Relaxed structures: Im-3m Na(100) on Pm-3n V3Ge(100)

5 cells of Na(100) on 4 of V3Ge(100), with [012] along [010]; the film is strained by +1.1% and +1.1% in the plane and −1.0% along its normal. The learned potential PET-MAD placed the film on the substrate, for up to three pairs of terminations. DFT then relaxed up to 6 Å on each side of the interface, with the rest of the substrate held and the rest of the film rigid, and the same atoms of each slab alone.

The interface (Ge20Na30V60), relaxed in r2SCAN+rVV10:
110
Lattice="9.4596 0 0 0 9.4596 0 0 0 35.84" pbc="T T F"
V 4.724 2.364 6.517
V 9.454 2.364 6.517
V 4.724 7.093 6.517
V 9.454 7.093 6.517
Ge 4.727 -0.001 7.459
Ge 9.457 -0.001 7.459
Ge 4.727 4.729 7.459
Ge 9.457 4.729 7.459
V 2.363 1.23 7.676
V 7.093 1.23 7.676
V 2.363 3.496 7.664
V 7.093 3.496 7.664
V 2.363 5.96 7.676
V 7.093 5.96 7.676
V 2.363 8.226 7.664
V 7.093 8.226 7.664
V 0.002 2.365 8.642
V 4.731 2.365 8.642
V 0.002 7.095 8.642
V 4.731 7.095 8.642
V 1.189 0.002 9.921
V 3.545 0.002 9.921
V 5.918 0.002 9.921
V 8.275 0.002 9.921
V 1.189 4.731 9.921
V 3.545 4.732 9.921
V 5.918 4.731 9.921
V 8.275 4.732 9.921
Ge 2.367 2.367 9.995
Ge 7.097 2.367 9.995
Ge 2.367 7.097 9.995
Ge 7.097 7.097 9.995
V 0.003 2.365 11.12
V 4.733 2.365 11.12
V 0.003 7.095 11.12
V 4.733 7.095 11.12
Ge 0.004 0.001 12.294
Ge 4.733 0.001 12.283
V 2.368 1.182 12.294
V 7.099 1.183 12.297
V 7.098 3.55 12.296
V 2.368 3.55 12.294
Ge 0.004 4.731 12.287
Ge 4.733 4.731 12.296
V 2.369 5.912 12.298
V 7.098 5.909 12.291
V 2.367 8.278 12.298
V 7.099 8.281 12.292
V -0.001 2.366 13.476
V 4.738 2.364 13.476
V 0.012 7.096 13.475
V 4.727 7.097 13.476
V 3.56 0.006 14.643
Ge 2.369 2.366 14.602
Ge 7.098 2.363 14.608
Ge 2.37 7.098 14.611
Ge 7.099 7.1 14.591
V 5.905 9.457 14.641
V 1.175 0.004 14.671
V 1.177 4.727 14.652
V 3.563 4.728 14.676
V 5.907 4.734 14.672
V 8.29 4.735 14.651
V 8.295 9.458 14.668
V 4.752 2.37 15.958
V 9.445 2.362 15.963
V 0.026 7.096 15.969
V 4.715 7.097 15.966
V 7.112 1.183 16.887
V 2.365 1.271 16.924
V 2.371 3.451 16.923
V 7.093 3.529 16.88
V 2.382 5.926 16.884
V 7.103 6.017 16.897
V 7.103 8.187 16.92
V 2.36 8.269 16.895
Ge 4.734 0.003 16.989
Ge 0.002 4.73 17.014
Ge 4.742 4.735 17.071
Ge 0.005 9.455 17.064
Na 4.888 2.171 19.02
Na 9.343 2.45 19.029
Na 0.261 6.948 19.095
Na 4.574 7.365 19.105
Na 6.854 5.062 19.76
Na 2.89 4.625 19.879
Na 7.442 9.078 20.004
Na 2.272 0.372 20.134
Na 6.64 2.476 21.893
Na 0.206 4.232 21.93
Na 1.817 7.148 22.835
Na 5.055 9.02 22.956
Na 9.417 0.928 23.051
Na 3.449 3.247 23.131
Na 6.883 5.872 23.056
Na 2.486 0.502 25.25
Na 6.27 2.394 25.25
Na 0.594 4.286 25.25
Na 4.378 6.178 25.25
Na 8.162 8.07 25.25
Na 9.096 1.433 27.31
Na 3.42 3.325 27.31
Na 7.204 5.217 27.31
Na 1.528 7.109 27.31
Na 5.312 9.001 27.31
Na 2.474 0.491 29.377
Na 6.258 2.383 29.377
Na 0.582 4.275 29.377
Na 4.366 6.167 29.377
Na 8.15 8.059 29.377

The strained slab of Im-3m Na(100) alone (Na30), relaxed in r2SCAN+rVV10:
30
Lattice="9.4596 0 0 0 9.4596 0 0 0 24" pbc="T T F"
Na 9.128 1.482 6.836
Na 3.452 3.374 6.836
Na 7.236 5.266 6.836
Na 1.56 7.158 6.836
Na 5.344 9.05 6.836
Na 2.505 0.54 8.956
Na 6.289 2.432 8.956
Na 0.613 4.324 8.956
Na 4.397 6.216 8.956
Na 8.181 8.107 8.956
Na 9.128 1.484 10.985
Na 3.452 3.376 10.985
Na 7.236 5.268 10.985
Na 1.56 7.16 10.985
Na 5.344 9.051 10.985
Na 2.507 0.538 13.037
Na 6.291 2.43 13.037
Na 0.615 4.322 13.037
Na 4.399 6.214 13.037
Na 8.183 8.106 13.037
Na 9.117 1.469 15.096
Na 3.441 3.361 15.096
Na 7.225 5.253 15.096
Na 1.549 7.145 15.096
Na 5.333 9.037 15.096
Na 2.495 0.527 17.164
Na 6.279 2.419 17.164
Na 0.603 4.311 17.164
Na 4.387 6.203 17.164
Na 8.171 8.095 17.164

The interface (Ge20Na30V60), relaxed in r2SCAN+rVV10:
110
Lattice="9.4596 0 0 0 9.4596 0 0 0 35.84" pbc="T T F"
Ge 2.359 2.366 6.902
Ge 7.089 2.366 6.902
Ge 2.359 7.096 6.902
Ge 7.089 7.096 6.902
V 3.694 -0.001 6.97
V 8.423 -0.001 6.97
V 1.033 4.729 6.971
V 3.694 4.729 6.97
V 5.763 4.729 6.971
V 8.423 4.729 6.97
V 1.033 9.459 6.971
V 5.763 9.459 6.971
V 4.727 2.366 7.94
V 9.457 2.366 7.94
V 4.727 7.096 7.94
V 9.457 7.096 7.94
V 2.361 1.178 9.234
V 7.09 1.178 9.234
V 2.363 3.553 9.234
V 7.093 3.553 9.234
V 2.361 5.908 9.234
V 7.09 5.908 9.234
V 2.363 8.282 9.234
V 7.093 8.282 9.234
Ge 4.727 0 9.303
Ge 9.457 0 9.303
Ge 4.727 4.73 9.303
Ge 9.457 4.73 9.303
V 0 2.365 10.389
V 4.73 2.365 10.389
V 0 7.095 10.389
V 4.73 7.095 10.389
V 1.182 0 11.586
V 3.547 0 11.586
V 5.912 0 11.586
V 8.277 0 11.586
Ge 2.365 2.365 11.586
Ge 7.095 2.365 11.586
V 1.182 4.73 11.586
V 3.547 4.73 11.586
V 5.912 4.73 11.586
V 8.277 4.73 11.586
Ge 2.365 7.095 11.586
Ge 7.095 7.095 11.586
V 0 2.346 12.786
V 4.731 2.357 12.768
V 4.728 7.104 12.768
V 9.459 7.113 12.786
Ge 0 0 13.923
Ge 4.73 0.001 13.945
V 2.358 3.523 13.942
V 7.1 3.523 13.935
Ge 0 4.73 13.865
Ge 4.73 4.73 13.881
V 2.358 5.937 13.935
V 7.102 5.937 13.942
V 2.367 1.19 13.976
V 7.09 1.187 13.967
V 2.369 8.274 13.967
V 7.091 8.271 13.976
V 0.013 2.312 15.239
V 4.733 2.38 15.222
V 4.725 7.081 15.223
V 9.447 7.148 15.238
V 1.243 4.732 16.103
V 8.217 4.728 16.104
V 3.657 4.74 16.225
V 5.802 4.72 16.225
V 1.151 0.026 16.252
V 5.878 0.007 16.315
Ge 7.138 2.364 16.35
Ge 2.321 7.098 16.349
V 8.308 9.438 16.253
V 3.581 9.455 16.313
Ge 2.344 2.375 16.385
Ge 7.115 7.086 16.382
V 4.75 2.239 17.407
V 4.708 7.233 17.407
V 0.024 3.301 17.49
V 9.439 6.161 17.488
Na 2.825 4.717 19.015
Na 6.631 4.765 19.017
Na 7.731 1.43 19.173
Na 1.703 8.069 19.157
Na 4.721 0.013 19.506
Na 7.582 7.826 19.545
Na 1.855 1.669 19.615
Na 9.456 4.765 20.695
Na 5.239 2.93 21.238
Na 4.172 6.597 21.24
Na 8.517 1.825 22.703
Na 0.887 7.757 22.686
Na 4.689 0.054 23.041
Na 2.557 3.776 22.997
Na 6.867 5.805 22.972
Na 1.863 1.006 24.939
Na 5.646 2.898 24.939
Na 9.43 4.79 24.939
Na 3.755 6.682 24.939
Na 7.538 8.574 24.939
Na 4.688 0.045 26.999
Na 8.472 1.938 26.999
Na 2.796 3.829 26.999
Na 6.58 5.721 26.999
Na 0.905 7.613 26.999
Na 1.851 0.996 29.066
Na 5.635 2.888 29.066
Na 9.418 4.779 29.066
Na 3.743 6.671 29.066
Na 7.527 8.563 29.066
